Relaxed structures: FrTl2Cl3

Films of FrTl2Cl3 with (100) faces were cut to different thicknesses. Each has the bulk's composition, and bare surfaces. Indices refer to the conventional cell of the ordered crystal (I4/mmm). The in-plane lattice was held at the bulk's, and all atoms relaxed.

The (100) surface of FrTl2Cl3 (I4/mmm), 4.7 Å film, relaxed in HSE06:
12
Lattice="4.8214 0 0 0 20.1224 0 0 0 15.3459" pbc="T T F"
Fr 2.411 10.061 6.027
Tl 2.411 3.203 6.768
Cl 2.411 6.638 6.812
Cl 2.411 13.485 6.812
Tl 2.411 16.92 6.768
Cl 2.411 0 7.079
Cl 0 10.061 8.267
Cl 0 3.424 8.534
Cl 0 16.699 8.534
Tl 0 6.859 8.578
Tl 0 13.264 8.578
Fr 0 0 9.319

The (100) surface of FrTl2Cl3 (I4/mmm), 4.7 Å film, relaxed in PBEsol:
12
Lattice="4.6915 0 0 0 19.6088 0 0 0 15.3459" pbc="T T F"
Fr 2.346 9.804 6.038
Tl 2.346 3.12 6.763
Cl 2.346 6.454 6.823
Cl 2.346 13.155 6.823
Tl 2.346 16.489 6.763
Cl 2.346 0 7.068
Cl 0 9.804 8.277
Cl 0 3.35 8.523
Cl 0 16.258 8.523
Tl 0 6.684 8.583
Tl 0 12.924 8.583
Fr 0 0 9.307

The (100) surface of FrTl2Cl3 (I4/mmm), 4.7 Å film, relaxed in r2SCAN:
12
Lattice="4.77 0 0 0 19.9368 0 0 0 15.3459" pbc="T T F"
Fr 2.385 9.968 5.998
Tl 2.385 3.176 6.724
Tl 2.385 16.76 6.724
Cl 2.385 6.56 6.843
Cl 2.385 13.377 6.843
Cl 2.385 0 7.069
Cl 0 9.968 8.277
Cl 0 3.409 8.503
Cl 0 16.528 8.503
Tl 0 6.792 8.621
Tl 0 13.145 8.621
Fr 0 0 9.348

The (100) surface of FrTl2Cl3 (I4/mmm), 7.0 Å film, relaxed in HSE06:
18
Lattice="4.8214 0 0 0 20.1224 0 0 0 17.6918" pbc="T T F"
Cl 2.411 0 6.433
Fr 2.411 10.061 6.409
Tl 2.411 3.342 6.679
Cl 2.411 6.445 6.694
Cl 2.411 13.678 6.694
Tl 2.411 16.781 6.679
Fr 0 0 8.846
Cl 0 3.47 8.846
Tl 0 6.649 8.846
Cl 0 10.061 8.846
Tl 0 13.473 8.846
Cl 0 16.653 8.846
Tl 2.411 3.342 11.013
Cl 2.411 6.445 10.998
Cl 2.411 13.678 10.998
Tl 2.411 16.781 11.013
Cl 2.411 0 11.259
Fr 2.411 10.061 11.283

The (100) surface of FrTl2Cl3 (I4/mmm), 7.0 Å film, relaxed in PBEsol:
18
Lattice="4.6915 0 0 0 19.6088 0 0 0 17.6918" pbc="T T F"
Fr 2.346 9.804 6.438
Cl 2.346 0 6.454
Cl 2.346 6.281 6.747
Cl 2.346 13.328 6.747
Tl 2.346 3.232 6.757
Tl 2.346 16.376 6.757
Fr 0 0 8.846
Cl 0 3.387 8.846
Tl 0 6.518 8.846
Cl 0 9.804 8.846
Tl 0 13.091 8.846
Cl 0 16.221 8.846
Tl 2.346 3.232 10.935
Cl 2.346 6.281 10.944
Cl 2.346 13.328 10.944
Tl 2.346 16.376 10.935
Cl 2.346 0 11.237
Fr 2.346 9.804 11.254

The (100) surface of FrTl2Cl3 (I4/mmm), 7.0 Å film, relaxed in r2SCAN:
18
Lattice="4.77 0 0 0 19.9368 0 0 0 17.6918" pbc="T T F"
Cl 2.385 0 6.42
Fr 2.385 9.968 6.393
Tl 2.385 3.298 6.717
Cl 2.385 6.376 6.721
Cl 2.385 13.56 6.721
Tl 2.385 16.639 6.717
Fr 0 0 8.846
Cl 0 3.454 8.846
Tl 0 6.618 8.846
Cl 0 9.968 8.846
Tl 0 13.319 8.846
Cl 0 16.483 8.846
Tl 2.385 3.298 10.975
Cl 2.385 6.376 10.971
Cl 2.385 13.56 10.971
Tl 2.385 16.639 10.975
Cl 2.385 0 11.272
Fr 2.385 9.968 11.299

The (100) surface of FrTl2Cl3 (I4/mmm), 9.4 Å film, relaxed in HSE06:
24
Lattice="4.8214 0 0 0 20.1224 0 0 0 20.0377" pbc="T T F"
Fr 2.411 10.061 5.908
Tl 2.411 3.067 6.547
Tl 2.411 17.056 6.547
Cl 2.411 6.614 6.66
Cl 2.411 13.509 6.66
Cl 2.411 0 6.785
Cl 0 10.061 8.205
Cl 0 3.419 8.366
Cl 0 16.704 8.366
Tl 0 6.581 8.472
Tl 0 13.542 8.472
Fr 0 0 9.232
Fr 2.411 10.061 10.806
Tl 2.411 3.481 11.565
Tl 2.411 16.642 11.565
Cl 2.411 6.642 11.672
Cl 2.411 13.48 11.672
Cl 2.411 0 11.832
Cl 0 10.061 13.253
Cl 0 3.447 13.377
Cl 0 16.675 13.377
Tl 0 6.995 13.491
Tl 0 13.128 13.491
Fr 0 0 14.13

The (100) surface of FrTl2Cl3 (I4/mmm), 9.4 Å film, relaxed in PBEsol:
24
Lattice="4.6915 0 0 0 19.6088 0 0 0 20.0377" pbc="T T F"
Fr 2.346 9.804 5.977
Tl 2.346 3.063 6.712
Tl 2.346 16.546 6.712
Cl 2.346 0 6.844
Cl 2.346 6.434 6.85
Cl 2.346 13.175 6.85
Cl 0 9.804 8.243
Cl 0 3.376 8.532
Cl 0 16.232 8.532
Tl 0 6.483 8.678
Tl 0 13.126 8.678
Fr 0 0 9.247
Fr 2.346 9.804 10.791
Tl 2.346 3.321 11.359
Tl 2.346 16.287 11.359
Cl 2.346 6.428 11.506
Cl 2.346 13.181 11.506
Cl 2.346 0 11.794
Cl 0 3.37 13.188
Cl 0 9.804 13.194
Cl 0 16.239 13.188
Tl 0 6.742 13.326
Tl 0 12.867 13.326
Fr 0 0 14.061

The (100) surface of FrTl2Cl3 (I4/mmm), 9.4 Å film, relaxed in r2SCAN:
24
Lattice="4.77 0 0 0 19.9368 0 0 0 20.0377" pbc="T T F"
Fr 2.385 9.968 5.895
Tl 2.385 3.121 6.653
Tl 2.385 16.816 6.653
Cl 2.385 0 6.819
Cl 2.385 6.542 6.848
Cl 2.385 13.395 6.848
Cl 0 9.968 8.199
Cl 0 3.441 8.493
Cl 0 16.496 8.493
Tl 0 6.589 8.699
Tl 0 13.347 8.699
Fr 0 0 9.261
Fr 2.385 9.968 10.777
Tl 2.385 3.379 11.339
Tl 2.385 16.558 11.339
Cl 2.385 6.528 11.544
Cl 2.385 13.409 11.544
Cl 2.385 0 11.839
Cl 0 3.426 13.189
Cl 0 9.968 13.218
Cl 0 16.511 13.189
Tl 0 6.847 13.385
Tl 0 13.089 13.385
Fr 0 0 14.143
